Relaxed point defects in HfSn2Ba3O9 (P4/mmm)

Each is one defect in a periodic cell, named by the atoms that it adds and removes. Nearby atoms may have rearranged, and its site needn't be the most stable one. Unless it was free, the lattice is the bulk crystal's, which may come from another functional.

O in place of one Sn atom (Ba24Hf8O73Sn15, charge -4), loosely relaxed in r2SCAN:
120
Lattice="8.3076 8.3076 0 -8.3076 8.3076 0 0 0 12.4006" pbc="T T T"
O 0.003 2.084 0.01
Hf 0.002 4.144 0.021
Hf -4.153 4.155 0.023
O -2.076 4.166 0.02
O 2.08 4.157 0.004
O -4.131 6.225 0
O 4.13 6.223 0.004
Hf -4.167 8.306 0.009
O -2.059 8.302 0.01
Hf 0.007 8.307 0.006
O 2.07 8.309 0.024
Hf 4.183 8.305 0
O 4.14 10.389 0.005
O 2.08 12.448 0.005
Hf -4.152 12.458 0.024
O -2.076 12.456 0.018
Hf 0.001 12.467 0.02
O 0.013 14.528 0.014
O 7.472 8.302 1.842
O -7.697 8.314 1.992
O -4.148 4.159 2.086
O -0.005 4.271 2.066
Ba -2.082 6.239 2.086
Ba 2.094 6.228 2.087
O -4.09 8.305 2.059
O 0.005 8.311 2.093
O 4.128 8.304 2.055
Ba -2.085 10.378 2.083
Ba 2.094 10.381 2.082
O -0.003 12.336 2.066
O -4.151 12.457 2.086
Ba -2.059 2.121 2.27
Ba 2.049 2.074 2.262
Ba -2.066 14.484 2.272
Ba 2.045 14.548 2.261
O -0.003 2.266 4.121
O 2.098 4.203 4.146
O -2.049 8.306 4.124
O 2.064 8.309 4.128
O -4.093 10.404 4.144
O 4.102 10.412 4.144
O 2.098 12.408 4.143
O -0.001 14.349 4.114
Sn -4.158 4.16 4.176
O -2.097 4.22 4.171
Sn 0.006 4.223 4.163
O -4.097 6.209 4.151
O 4.099 6.201 4.153
O 0.01 6.259 4.158
O -6.032 8.307 4.202
Sn -4.084 8.308 4.161
Sn 0.005 8.307 4.157
Sn 4.105 8.307 4.156
O 6.045 8.306 4.239
O 0.007 10.356 4.169
O -2.097 12.396 4.173
Sn 0.004 12.393 4.162
Sn -4.157 12.453 4.174
Ba -1.916 1.922 6.059
Ba -6.385 6.386 6.059
Ba -6.383 10.226 6.057
Ba -1.916 14.69 6.059
O 4.133 4.14 6.23
Ba -2.091 6.212 6.24
Ba 2.101 6.21 6.239
O -0.009 8.301 6.213
Ba -2.092 10.404 6.24
Ba 2.102 10.406 6.239
O 4.135 12.462 6.23
O 0.018 4.231 6.251
O -4.025 8.311 6.255
O 4.042 8.313 6.257
O 0.02 12.393 6.25
O 8.304 8.306 6.379
O 0.004 2.108 8.337
Sn -4.154 4.155 8.268
O -2.078 4.184 8.293
Sn 0.003 4.156 8.287
O 2.081 4.186 8.327
O -4.128 6.227 8.309
O -0.002 6.239 8.31
O 4.142 6.223 8.301
Sn -8.302 8.306 8.327
O -6.184 8.304 8.325
Sn -4.136 8.308 8.282
O -2.051 8.311 8.306
Sn 0.002 8.306 8.281
O 2.05 8.304 8.269
Sn 4.138 8.307 8.283
O -4.134 10.388 8.317
O 0.005 10.374 8.302
O 4.134 10.391 8.311
O -2.078 12.423 8.292
O 2.08 12.434 8.328
Sn -4.153 12.458 8.267
Sn 0.003 12.458 8.286
O -0.003 14.506 8.342
O 6.192 8.31 8.358
O -4.14 4.156 10.342
O -0.011 4.171 10.348
Ba -6.216 6.229 10.32
Ba -2.075 6.233 10.334
Ba 2.079 6.231 10.33
Ba 6.216 6.218 10.315
O -8.263 8.307 10.321
O -4.068 8.303 10.331
O 0.014 8.309 10.342
O 4.007 8.304 10.322
Ba -6.215 10.385 10.319
Ba -2.077 10.382 10.335
Ba 2.08 10.383 10.334
Ba 6.217 10.394 10.317
O -0.011 12.44 10.346
O -4.142 12.463 10.342
O 6.178 8.301 12.093
O -6.183 8.31 12.242
O 0.009 6.237 12.389
Hf 8.304 8.306 12.388
O -4.124 10.387 12.399
O 0 10.376 12.388

O in place of one Sn atom (Ba24Hf8O73Sn15, charge -1, atomic moments summing to 0.9 μB), loosely relaxed in r2SCAN:
120
Lattice="8.3076 8.3076 0 -8.3076 8.3076 0 0 0 12.4006" pbc="T T T"
Hf 4.141 4.14 0.008
Hf -4.166 4.166 0.009
O -2.078 4.155 0.007
Hf 0.007 4.165 0.001
O 4.156 6.23 0.006
Hf -4.17 8.305 0.018
O 2.085 8.304 0.037
Hf 4.16 8.306 0.002
O 4.155 10.383 0.007
Hf 0.008 12.447 0
O -2.079 12.455 0.004
O -0.012 2.055 0.071
O -6.276 8.306 0.109
O -0.015 14.558 0.069
O 0.005 4.269 2.046
O -4.046 8.307 2.046
O 0.003 12.342 2.043
Ba -2.055 2.178 2.091
O 4.154 4.171 2.077
Ba -2.1 6.24 2.081
Ba 2.072 6.213 2.056
O -0.017 8.307 2.078
O 4.173 8.309 2.1
Ba -2.098 10.372 2.079
Ba 2.07 10.401 2.055
O 4.156 12.441 2.077
Ba -2.054 14.429 2.09
Ba 2.012 2.02 2.23
O 8.117 8.293 2.229
Ba 2.008 14.595 2.233
O 7.867 8.344 3.599
O 6.513 8.282 3.858
O 0.004 2.277 4.107
O -2.091 4.216 4.131
Sn 0.004 4.234 4.138
O 2.116 4.27 4.125
O -4.138 6.207 4.135
O 0.001 6.263 4.147
O 4.267 6.288 4.122
O -6.086 8.309 4.078
Sn -4.124 8.307 4.14
Sn 4.023 8.31 4.122
O 4.28 10.329 4.121
O -4.132 10.407 4.134
O -0.012 10.353 4.149
O 2.119 12.331 4.125
O -2.094 12.404 4.133
Sn 0.005 12.381 4.139
O 0.008 14.334 4.103
Sn -4.141 4.154 4.153
O -2.081 8.302 4.151
Sn -0.034 8.308 4.15
O 2.027 8.315 4.157
Sn -4.142 12.46 4.153
Ba 1.93 1.929 6.053
Ba -1.924 2.031 6.131
Ba -6.379 6.379 6.053
O 4.31 8.309 6.141
Ba -1.921 14.586 6.126
O 0.021 4.222 6.231
O 4.146 4.182 6.201
Ba -2.112 6.223 6.226
Ba 2.087 6.196 6.237
O -4.103 8.306 6.232
O -0.021 8.306 6.213
Ba -2.111 10.391 6.226
Ba 2.085 10.419 6.237
O 0.022 12.387 6.233
O 4.149 12.431 6.201
O 8.238 8.31 6.32
Sn -4.155 4.155 8.242
Sn 4.153 4.152 8.241
O 2.103 8.304 8.208
O 0 2.1 8.337
O -2.076 4.151 8.262
Sn 0.008 4.158 8.274
O 2.084 4.18 8.302
O -4.141 6.224 8.29
O 0.007 6.24 8.298
O 4.156 6.24 8.263
O -6.223 8.307 8.305
Sn -4.165 8.306 8.269
O -2.074 8.308 8.323
Sn 0.004 8.306 8.266
Sn 4.177 8.306 8.257
Sn 8.304 8.307 8.271
O -4.144 10.389 8.288
O 0.01 10.371 8.301
O 4.152 10.373 8.262
O 2.085 12.437 8.304
O -2.077 12.456 8.264
Sn 0.007 12.455 8.274
O -0.003 14.514 8.334
O 6.213 8.309 8.39
Ba -2.113 2.118 10.292
Ba 2.107 2.108 10.286
O -4.138 4.139 10.323
O -0.013 4.156 10.336
Ba -2.08 6.234 10.314
Ba 2.082 6.237 10.311
O -8.278 8.306 10.329
O -4.191 8.308 10.337
O 0.056 8.304 10.323
O 4.111 8.308 10.342
Ba -2.078 10.379 10.315
Ba 2.083 10.376 10.313
O -4.141 12.472 10.323
O -0.013 12.46 10.334
Ba -2.113 14.496 10.291
Ba 2.107 14.506 10.286
Hf 8.291 8.307 12.276
O 2.076 4.162 12.38
O -4.157 6.229 12.386
O 0.005 6.237 12.374
O -2.077 8.307 12.352
Hf -0.002 8.307 12.396
O 6.242 8.308 12.388
O -4.161 10.383 12.388
O 0.007 10.376 12.37
O 2.076 12.452 12.379

O in place of one Sn atom (Ba24Hf8O73Sn15, charge -3, atomic moments summing to 0.9 μB), loosely relaxed in r2SCAN:
120
Lattice="8.3076 8.3076 0 -8.3076 8.3076 0 0 0 12.4006" pbc="T T T"
Hf -4.154 4.154 0.017
O -2.077 4.156 0.009
Hf 0.001 4.153 0.017
O 2.078 4.154 0.004
Hf 4.154 4.152 0.017
O -4.141 6.226 -0.001
O 4.142 6.226 0
Hf -4.163 8.306 0.014
Hf 0.002 8.306 0
O 2.069 8.308 0.005
Hf 4.164 8.306 0.012
O 4.143 10.387 0
O -2.077 12.458 0.009
Hf 0.001 12.46 0.017
O 2.078 12.458 0.004
O -0.001 2.067 0.066
O 0.001 14.547 0.065
O -4.154 4.155 2.086
O 4.153 4.152 2.085
O 0 4.292 2.059
Ba -2.087 6.234 2.083
Ba 2.089 6.234 2.081
O -7.638 8.307 2.096
O -4.085 8.306 2.057
O 0 8.307 2.091
O 4.096 8.306 2.056
O 7.599 8.306 2.058
Ba -2.088 10.379 2.084
Ba 2.09 10.38 2.082
O 0 12.319 2.059
Ba -2.076 2.148 2.238
Ba 2.075 2.133 2.237
Ba -2.075 14.465 2.237
Ba 2.073 14.479 2.237
O -0.001 2.27 4.094
O 2.101 4.224 4.148
O -4.111 6.211 4.146
O 4.115 6.211 4.146
Sn -4.103 8.307 4.147
O -2.059 8.306 4.143
O 2.064 8.307 4.145
Sn 4.109 8.307 4.144
O -4.11 10.402 4.145
O 4.115 10.402 4.145
O 2.1 12.389 4.149
O 0 14.344 4.093
Sn -4.154 4.154 4.179
O -2.099 4.226 4.155
Sn 0.002 4.223 4.157
O 0.003 6.26 4.166
O -6.065 8.307 4.164
Sn 0.002 8.306 4.16
O 6.073 8.307 4.161
O 0.002 10.353 4.167
O -2.099 12.389 4.155
Sn 0.002 12.391 4.157
Sn -4.154 12.459 4.178
Ba 1.912 1.926 6.049
Ba 1.911 14.688 6.05
Ba -1.911 1.928 6.052
Ba -1.91 14.685 6.052
O 0.007 4.22 6.247
O 4.148 4.152 6.227
Ba -2.103 6.208 6.24
Ba 2.107 6.208 6.238
O -4.085 8.307 6.241
O -0.003 8.306 6.219
O 4.104 8.307 6.238
Ba -2.103 10.405 6.239
Ba 2.107 10.406 6.239
O 0.007 12.394 6.247
O 4.147 12.46 6.227
O 8.303 8.307 6.372
Sn 0 -0.001 8.319
O 0.002 2.101 8.349
Sn -4.153 4.153 8.26
O -2.078 4.174 8.299
Sn 0.001 4.153 8.283
O 2.08 4.177 8.312
O -4.139 6.228 8.304
O 0 6.239 8.307
O 4.143 6.228 8.301
Sn -4.153 8.307 8.277
O -2.065 8.308 8.293
Sn 0.001 8.307 8.278
O 2.067 8.305 8.276
Sn 4.155 8.307 8.276
O -4.142 10.386 8.306
O 0.002 10.375 8.306
O 4.14 10.386 8.303
O -2.078 12.437 8.299
O 2.079 12.44 8.312
Sn -4.153 12.46 8.259
Sn 0.001 12.461 8.283
O -6.203 8.305 8.354
O 6.204 8.308 8.371
O -0.001 14.513 8.35
O -4.149 4.153 10.337
O -0.004 4.156 10.347
Ba -6.206 6.21 10.306
Ba -2.078 6.23 10.321
Ba 2.08 6.231 10.323
Ba 6.206 6.21 10.304
O -8.297 8.308 10.343
O -4.103 8.306 10.336
O 0.006 8.307 10.335
O 4.083 8.306 10.333
Ba -6.205 10.403 10.306
Ba -2.079 10.383 10.32
Ba 2.08 10.383 10.322
Ba 6.206 10.404 10.304
O -4.149 12.462 10.337
O -0.004 12.456 10.347
Hf 0 -0.001 12.347
O -6.22 8.308 12.296
O 6.217 8.306 12.263
O 0.001 6.238 12.378
O -2.068 8.306 12.398
O -4.139 10.387 12.399
O -0.001 10.376 12.378

O in place of one Sn atom (Ba24Hf8O73Sn15, charge +1, atomic moments summing to 0.9 μB), loosely relaxed in r2SCAN:
120
Lattice="8.3076 8.3076 0 -8.3076 8.3076 0 0 0 12.4006" pbc="T T T"
Hf 4.14 4.139 0.005
Hf -4.152 4.154 0.012
O -2.079 4.151 0.017
O -4.155 6.227 0.017
O 4.157 6.234 0.018
Hf 0.005 8.311 0.001
O 4.15 10.382 0.007
O -2.072 12.463 0.017
O 2.075 12.458 0.006
O 2.091 8.315 0.063
O 0.01 10.397 0.066
Ba 2.066 6.196 2.044
Ba -2.112 10.373 2.042
Ba 2.092 10.395 2.034
Ba -2.1 14.514 1.999
O -0.036 16.577 1.955
Ba -1.992 2.055 2.098
O 0.015 4.227 2.051
O 4.165 4.165 2.079
Ba -2.084 6.222 2.055
Ba -6.249 6.316 2.101
O -4.076 8.322 2.051
O -0.02 8.287 2.076
O 4.254 8.309 2.119
O 4.127 12.436 2.091
O 0.003 12.562 2.119
Ba 1.988 1.987 2.162
O -0.079 2.214 4.113
O -2.088 4.176 4.129
Sn 0.017 4.212 4.134
O 2.099 4.183 4.134
Sn 4.157 4.156 4.138
O -4.129 6.219 4.131
O -0.006 6.238 4.14
O 4.194 6.258 4.131
O 7.864 7.865 4.12
O 6.503 8.116 4.109
O -6.091 8.227 4.116
Sn -4.094 8.324 4.132
O -2.068 8.304 4.141
Sn -0.026 8.279 4.139
O 2.022 8.307 4.13
Sn 4.007 8.288 4.133
O 0.004 10.328 4.13
O 4.217 10.335 4.128
O -4.124 10.405 4.135
Sn -0.017 12.313 4.133
Sn 4.143 12.449 4.137
O -2.047 12.501 4.13
O 2.028 12.524 4.128
O -0.184 14.817 4.116
Ba 1.969 1.968 6.125
Ba -1.957 2.032 6.164
O 0.017 4.206 6.22
O 4.175 4.174 6.195
Ba -2.087 6.219 6.231
Ba 2.064 6.191 6.236
Ba -6.273 6.348 6.164
O -4.101 8.323 6.219
O -0.014 8.293 6.2
O 4.269 8.312 6.151
Ba -2.114 10.372 6.237
Ba 2.093 10.398 6.238
O 4.126 12.429 6.18
O 0.006 12.576 6.15
Ba -2.074 14.538 6.271
O -0.003 16.605 6.329
Sn -4.153 4.153 8.245
O -2.082 4.152 8.246
O -4.154 6.224 8.246
O 4.154 6.238 8.249
O 2.095 8.317 8.201
O 0.011 10.401 8.2
O -2.069 12.461 8.249
O -0.001 2.093 8.298
Sn 4.146 4.145 8.254
Sn 0.002 4.16 8.27
O 2.082 4.164 8.277
O 0.008 6.244 8.302
O -6.213 8.307 8.3
Sn -4.146 8.309 8.271
O -2.062 8.315 8.301
Sn 0.008 8.314 8.259
Sn 4.158 8.314 8.268
O 6.209 8.303 8.343
Sn 8.306 8.305 8.294
O -4.142 10.388 8.276
O 4.145 10.38 8.262
Sn 0.007 12.465 8.267
O 2.074 12.451 8.26
O -0.003 14.515 8.347
O 0.019 0.02 10.319
Ba -2.087 2.107 10.305
Ba 2.092 2.092 10.303
O -4.153 4.154 10.326
O -0.013 4.164 10.324
O 4.171 4.171 10.323
Ba -6.199 6.219 10.304
Ba -2.071 6.234 10.315
Ba 2.075 6.235 10.316
O -4.142 8.293 10.324
O 4.104 8.302 10.337
O 0.058 8.365 10.321
Ba -2.072 10.383 10.317
Ba 2.081 10.387 10.316
O -0.003 12.408 10.337
Ba -2.098 14.515 10.313
Hf 0.008 0.006 12.327
O 6.23 8.308 12.347
O 0.002 14.536 12.346
O 0.002 2.085 12.392
Hf 0.004 4.157 12.394
O 2.08 4.162 12.385
O 0.007 6.244 12.365
O -6.222 8.307 12.39
Hf -4.148 8.311 12.394
O -2.062 8.314 12.363
Hf 4.162 8.313 12.386
O -4.145 10.387 12.385
Hf 0.007 12.467 12.385

Ba in place of one O atom (Ba25Hf8O71Sn16, charge +2), loosely relaxed in r2SCAN:
120
Lattice="8.3076 8.3076 0 -8.3076 8.3076 0 0 0 12.4006" pbc="T T T"
O -2.09 4.16 0.001
Hf -0.009 4.151 0.017
Hf -0.006 8.332 0.004
O 6.217 8.301 0.001
Hf 8.299 8.31 0.019
O 4.15 10.384 0.005
Hf -0.006 12.437 0.005
O 0.004 6.231 0.093
O 0.004 14.538 0.094
Ba -6.05 10.385 1.872
Ba 6.04 10.385 1.902
Ba -6.167 6.172 2.013
Ba 6.122 6.175 1.986
Ba -2.185 6.286 1.987
Ba 2.14 6.29 2.013
Ba -2.105 10.384 2.045
O 0.001 0.157 2.109
O 0.001 4 2.108
O -4.157 4.176 2.056
O 4.144 4.171 2.052
O -4.164 8.29 2.052
O 4.15 8.285 2.056
O 0.003 8.546 2.053
Ba 2.092 10.384 2.065
O 0.003 12.219 2.053
O -0.175 6.524 3.786
O -0.167 14.243 3.775
Sn 4.145 4.145 4.136
Sn -4.149 4.155 4.138
Sn -0.015 4.701 4.118
O 2.082 8.237 4.135
Sn -4.162 8.317 4.136
Sn 4.158 8.306 4.138
Sn -0.003 8.444 4.131
O -2.1 8.48 4.142
O -4.356 10.385 4.136
O 4.134 10.384 4.134
O -2.099 12.292 4.142
Sn -0.003 12.324 4.131
O 2.083 12.531 4.136
Sn -0.015 16.065 4.118
Ba 0.037 2.077 4.228
O -2.048 4.034 4.152
O 2.048 4.21 4.151
O -4.069 6.234 4.161
O 4.237 6.227 4.161
O -6.26 8.252 4.152
O 6.259 8.425 4.153
O 0.132 10.384 4.354
O 0.001 0.006 6.187
O 0.001 4.146 6.186
O -0.009 8.192 6.189
O -4.147 8.318 6.233
O 4.142 8.317 6.23
Ba -2.08 10.385 6.235
Ba 2.097 10.385 6.244
O -4.147 12.451 6.233
O 4.142 12.452 6.23
O -0.009 12.58 6.188
Ba -6.153 6.19 6.284
Ba 6.157 6.181 6.279
Ba -2.15 6.281 6.278
Ba 2.154 6.272 6.284
Ba 5.984 10.385 6.427
Ba -5.979 10.385 6.459
O -0.013 2.077 8.212
O -0.015 10.385 8.224
O 2.095 4.131 8.292
O -2.1 4.157 8.283
Sn -0.004 4.162 8.27
O -4.167 6.23 8.274
O 0.013 6.225 8.263
O 4.141 6.232 8.274
O -6.212 8.33 8.292
Sn -4.133 8.292 8.306
O -2.072 8.283 8.278
Sn -0.001 8.297 8.26
O 2.069 8.315 8.273
Sn 4.133 8.295 8.305
O 6.208 8.304 8.283
O -4.119 10.385 8.301
O 4.142 10.385 8.304
Sn -4.133 12.477 8.306
O -2.072 12.486 8.278
Sn -0.001 12.471 8.26
O 2.069 12.454 8.273
Sn 4.133 12.475 8.305
O 0.013 14.543 8.264
Sn -0.004 16.607 8.27
Ba -2.063 2.077 10.322
Ba 2.05 2.077 10.323
O -0.009 4.167 10.34
Ba -2.05 6.224 10.316
Ba 2.042 6.226 10.32
O -4.142 8.308 10.334
O 0 8.272 10.322
O 4.136 8.309 10.336
Ba -2.052 10.385 10.311
Ba 2.042 10.384 10.313
O -4.142 12.461 10.334
O 0 12.497 10.322
O 4.136 12.46 10.336
Ba -2.05 14.545 10.317
Ba 2.042 14.543 10.32
O -0.009 16.602 10.34
O -0.022 10.384 12.263
O -0.018 2.077 12.363
O 2.075 4.138 12.393
Hf 4.159 4.169 12.362
O -4.18 6.23 12.377
O 4.127 6.231 12.378
O -6.233 8.323 12.393
Hf -4.149 8.293 12.362
O -2.084 8.284 12.396
O 2.069 8.309 12.399
Hf 4.13 8.297 12.366
O -4.152 10.384 12.399
O -2.084 12.485 12.396
O 2.069 12.46 12.399
Hf 4.13 12.471 12.366

Ba in place of one O atom (Ba25Hf8O71Sn16, charge +4), loosely relaxed in r2SCAN:
120
Lattice="8.3076 8.3076 0 -8.3076 8.3076 0 0 0 12.4006" pbc="T T T"
O -0.03 2.077 0.01
O 2.054 4.17 0.037
O -6.254 8.291 0.037
Hf -0.026 8.309 0
O -4.195 10.385 0.009
Hf -0.026 12.459 0.001
O -0.038 6.211 0.1
O -0.038 14.558 0.101
Ba 5.958 10.384 1.539
Ba -6.141 6.148 2.001
Ba 6.176 6.18 2.022
Ba -2.131 6.281 2.022
Ba 2.166 6.314 2.001
Ba -6.121 10.384 2.002
Ba 2.06 10.384 2.007
O -4.13 4.131 2.059
O 4.145 4.173 2.078
O -4.162 8.288 2.078
O 4.177 8.33 2.059
O 0.011 8.374 2.072
Ba -2.101 10.385 2.06
O 0.011 12.395 2.072
O -0.033 0.172 2.219
O -0.033 3.982 2.219
Ba -0.934 2.077 4.141
O 2.045 3.978 4.144
Sn -4.111 4.135 4.136
O -1.964 4.415 4.141
Sn 0.14 4.648 4.141
O -4.286 6.207 4.14
O 4.021 6.254 4.14
O 0.427 6.51 4.142
O 6.344 8.047 4.142
O -2.055 8.153 4.13
Sn -4.131 8.298 4.134
Sn 4.197 8.326 4.136
Sn 0.025 8.438 4.137
O -6.262 8.482 4.144
O 2.156 8.634 4.141
O -4.068 10.384 4.135
O -0.23 10.384 4.148
O 4.719 10.385 4.147
O 2.155 12.136 4.141
Sn 0.025 12.332 4.137
Sn -4.131 12.471 4.134
O -2.056 12.616 4.13
O 0.426 14.259 4.142
Sn 0.141 16.122 4.141
O -0.05 0.211 6.066
O -0.05 3.944 6.066
O 4.155 4.173 6.196
O -4.152 8.289 6.197
O 4.175 8.334 6.232
O 0.007 8.362 6.207
Ba -2.094 10.385 6.23
O 0.007 12.407 6.206
O 4.175 12.434 6.232
Ba -6.139 6.143 6.275
Ba -2.127 6.295 6.253
Ba 2.169 6.318 6.275
Ba -6.11 10.384 6.268
Ba 2.045 10.384 6.275
Ba -2.127 14.473 6.253
Ba 5.958 10.385 6.731
O 2.056 4.167 8.222
O -0.034 6.202 8.161
O -6.252 8.295 8.221
O -0.034 14.567 8.16
O -0.03 2.077 8.294
Sn 4.145 4.144 8.272
O -2.089 4.153 8.325
Sn 0.003 4.157 8.252
O -4.144 6.248 8.264
O 4.164 6.213 8.263
Sn -8.304 8.304 8.252
Sn -4.162 8.317 8.272
O -2.093 8.324 8.274
Sn -0.022 8.306 8.262
O 2.056 8.259 8.281
Sn 4.107 8.264 8.311
O 6.219 8.308 8.325
O -4.193 10.384 8.258
O 0.007 10.384 8.323
O -2.093 12.444 8.273
Sn -0.022 12.462 8.261
O 2.056 12.51 8.281
Sn 4.107 12.505 8.312
O 4.062 10.384 8.392
Ba -2.073 2.077 10.331
Ba 2.064 2.077 10.312
O 4.111 4.142 10.321
O -4.18 4.209 10.323
O 0.019 4.176 10.34
Ba -2.076 6.245 10.311
Ba 2.037 6.209 10.307
O -0.019 8.227 10.32
O -4.197 8.319 10.321
O 4.128 8.252 10.323
Ba -2.077 10.384 10.306
Ba 2.016 10.384 10.316
O -0.019 12.542 10.32
Ba -2.077 14.524 10.31
Ba 2.037 14.56 10.307
O 0.019 16.592 10.34
Hf 4.099 8.257 12.334
O 0.007 10.384 12.347
O 4.064 10.384 12.294
Hf 4.099 12.511 12.334
O -2.096 4.152 12.358
Hf 0.005 4.164 12.39
O -4.153 6.243 12.399
O 4.154 6.218 12.399
Hf -4.164 8.32 12.378
O -2.096 8.324 12.392
O 2.057 8.257 12.385
O 6.211 8.31 12.357
Hf -4.164 12.449 12.378
O -2.097 12.445 12.392
O 2.057 12.511 12.385
Hf 0.005 16.605 12.39

Ba in place of one O atom (Ba25Hf8O71Sn16, charge +3, atomic moments summing to 1 μB), loosely relaxed in r2SCAN:
120
Lattice="8.3076 8.3076 0 -8.3076 8.3076 0 0 0 12.4006" pbc="T T T"
O 2.069 4.142 -0.001
O -2.084 4.166 0.01
Hf -0.009 4.153 0.019
Hf -0.004 8.334 0.006
O 2.073 8.311 0.001
O 6.223 8.294 0.01
Hf 8.299 8.308 0.019
O 4.153 10.384 0.003
Hf -0.004 12.434 0.006
O 2.073 12.458 0.001
O 0.005 6.228 0.106
O 0.005 14.541 0.107
Ba -6.044 10.384 1.853
Ba 6.046 10.384 1.908
Ba 6.119 6.159 1.982
Ba -2.187 6.303 1.982
Ba 2.132 6.301 2.018
Ba -2.115 10.385 2.043
Ba 2.134 14.467 2.017
O -4.141 4.182 2.071
O 4.124 4.175 2.066
O -4.183 8.286 2.066
O 4.166 8.279 2.071
O 0.002 8.565 2.056
Ba 2.103 10.385 2.068
O 0.002 12.202 2.055
O 0.002 0.164 2.161
O 0.002 3.991 2.162
O -0.196 6.549 3.768
O -0.187 14.223 3.758
Sn 4.134 4.143 4.14
Sn -4.145 4.156 4.141
Sn -0.026 4.727 4.122
O 2.084 8.239 4.136
Sn -4.173 8.319 4.14
Sn 4.161 8.305 4.141
O -2.111 8.505 4.144
Sn -0.007 8.457 4.133
O -4.398 10.385 4.139
O 4.145 10.384 4.137
O -2.11 12.27 4.144
Sn -0.006 12.315 4.133
O 2.085 12.53 4.136
Sn -0.026 16.044 4.121
Ba 0.08 2.071 4.249
O -2.008 4.022 4.157
O 2.003 4.217 4.155
O -4.063 6.236 4.164
O 4.242 6.225 4.164
O -6.304 8.243 4.155
O 6.298 8.436 4.158
O 0.142 10.386 4.376
O -0.001 0.007 6.138
O 0 4.142 6.136
O -0.011 8.184 6.187
O -4.159 8.317 6.229
O 4.154 8.314 6.223
Ba -2.078 10.385 6.238
Ba 2.104 10.385 6.247
O -4.16 12.452 6.229
O 4.155 12.454 6.223
O -0.011 12.589 6.187
Ba -6.157 6.175 6.273
Ba 6.158 6.162 6.271
Ba -2.148 6.3 6.27
Ba 2.149 6.287 6.273
Ba 6 10.384 6.409
Ba -5.982 10.384 6.468
O -0.012 2.076 8.196
O -0.013 10.385 8.223
O 2.084 4.135 8.284
O -2.086 4.163 8.271
Sn -0.004 4.16 8.258
O -4.164 6.229 8.266
O 0.015 6.214 8.252
O 4.143 6.232 8.266
O -6.223 8.325 8.284
Sn -4.136 8.292 8.306
O -2.075 8.279 8.276
Sn 0.001 8.297 8.255
O 2.076 8.313 8.268
Sn 4.14 8.298 8.302
O 6.221 8.298 8.271
O -4.122 10.384 8.304
O 4.154 10.384 8.3
Sn -4.137 12.476 8.306
O -2.075 12.49 8.276
Sn 0.001 12.473 8.255
O 2.076 12.456 8.268
Sn 4.141 12.471 8.302
O 0.015 14.555 8.253
Sn -0.004 16.608 8.259
Ba -2.058 2.077 10.326
Ba 2.047 2.076 10.329
O -0.009 4.157 10.341
O 4.154 4.157 10.332
Ba -2.049 6.225 10.32
Ba 2.043 6.229 10.323
O -4.154 8.305 10.331
O 0.001 8.259 10.316
O 4.151 8.308 10.333
O 8.299 8.304 10.342
Ba -2.049 10.384 10.307
Ba 2.043 10.384 10.308
O 0.001 12.509 10.317
O 4.151 12.46 10.333
Ba -2.049 14.543 10.321
Ba 2.043 14.539 10.323
O -0.021 10.384 12.255
O -0.017 2.077 12.398
Hf 4.154 4.167 12.362
O -4.182 6.229 12.382
O 4.124 6.232 12.383
O -6.238 8.319 12.399
Hf -4.153 8.294 12.362
O -2.087 8.284 12.396
Hf 4.136 8.301 12.368
O -4.15 10.384 12.392
O -2.087 12.485 12.397
Hf 4.136 12.468 12.368
